Relaxed structures: R-3m AgInO2(01-12) on R-3m AgScO2(01-12)

1 cell of AgInO2(01-12) on 1 of AgScO2(01-12), with [2-1-10] along [2-1-10]; the film is strained by −1.8% and −2.3% in the plane and +2.5% along its normal. The learned potential PET-MAD placed the film on the substrate, for up to three pairs of terminations. DFT then relaxed up to 6 Å on each side of the interface, with the rest of the substrate held and the rest of the film rigid, and the same atoms of each slab alone.

The interface (16 Ag, 9 In, 32 O and 7 Sc atoms), relaxed in r2SCAN+rVV10:
64
Lattice="3.1994 0 0 0 6.4604 0 0 0 56" pbc="T T F"
O 3.198 3.623 7.014
Ag 3.199 1.649 7.593
Sc 1.601 4.682 7.604
O 0 6.079 8.039
O 1.6 4.469 9.617
Sc 0 5.757 10.123
Ag 1.601 2.486 10.199
O 1.601 0.5 10.734
O 0 5.272 12.193
Sc 1.6 0.061 12.784
Ag 0 3.292 12.784
O 0 1.311 13.375
O 1.6 6.064 14.849
Sc 0 0.854 15.44
Ag 1.6 4.084 15.44
O 1.6 2.103 16.03
O 0 0.396 17.504
Sc 1.6 1.646 18.095
Ag 0 4.876 18.095
O 0 2.896 18.685
O 1.599 1.199 20.152
Sc 3.198 2.441 20.739
Ag 1.599 5.677 20.747
O 1.598 3.691 21.327
O 3.197 2.001 22.797
Ag 3.197 0.023 23.414
Sc 1.597 3.242 23.373
O 3.197 4.491 23.978
O 1.596 2.669 25.424
Ag 1.596 0.726 26.127
In 3.195 3.943 26.097
O 1.595 5.22 26.778
O 3.194 3.334 28.196
Ag 3.194 1.376 28.863
In 1.594 4.606 28.875
O 3.194 5.882 29.539
O 1.593 4.029 30.995
Ag 1.597 2.071 31.631
In 3.194 5.302 31.638
O 1.595 0.117 32.28
O 3.193 4.829 33.779
Ag 3.197 2.871 34.416
In 1.594 6.103 34.422
O 3.195 0.917 35.065
O 1.593 5.629 36.564
In 3.194 0.442 37.207
Ag 1.597 3.671 37.2
O 1.595 1.717 37.849
O 3.193 6.429 39.348
In 1.594 1.242 39.991
Ag 3.197 4.471 39.985
O 3.195 2.517 40.634
O 1.593 0.768 42.133
In 3.194 2.042 42.776
Ag 1.597 5.271 42.769
O 1.595 3.317 43.419
O 3.193 1.46 44.867
Ag 3.199 5.952 45.469
In 1.594 2.708 45.554
O 3.195 4.002 46.142
O 1.593 2.212 47.716
Ag 1.597 0.178 48.216
In 3.193 3.607 48.266
O 1.594 4.705 48.988

The strained slab of R-3m AgInO2(01-12) alone (9 Ag, 9 In and 18 O atoms), relaxed in r2SCAN+rVV10:
36
Lattice="3.1994 0 0 0 6.4604 0 0 0 38.4" pbc="T T F"
O 1.591 2.61 7.429
In 3.19 3.715 8.139
Ag 1.591 0.683 8.21
O 1.59 5.108 8.689
O 3.19 3.308 10.253
Ag 3.191 1.362 10.926
In 1.59 4.599 10.855
O 3.19 5.856 11.529
O 1.589 4.004 12.988
Ag 1.593 2.046 13.625
In 3.19 5.277 13.631
O 1.591 0.092 14.274
O 3.189 4.804 15.773
Ag 3.193 2.846 16.41
In 1.59 6.077 16.416
O 3.191 0.892 17.059
O 1.589 5.604 18.557
In 3.19 0.417 19.201
Ag 1.593 3.646 19.194
O 1.591 1.692 19.843
O 3.189 6.404 21.342
In 1.59 1.217 21.985
Ag 3.193 4.446 21.979
O 3.191 2.492 22.628
O 1.589 0.743 24.127
In 3.19 2.017 24.77
Ag 1.593 5.246 24.763
O 1.591 3.292 25.412
O 3.189 1.435 26.86
In 1.59 2.683 27.548
Ag 3.195 5.927 27.463
O 3.191 3.977 28.136
O 1.589 2.187 29.709
Ag 1.593 0.153 30.21
In 3.189 3.582 30.26
O 1.59 4.68 30.981
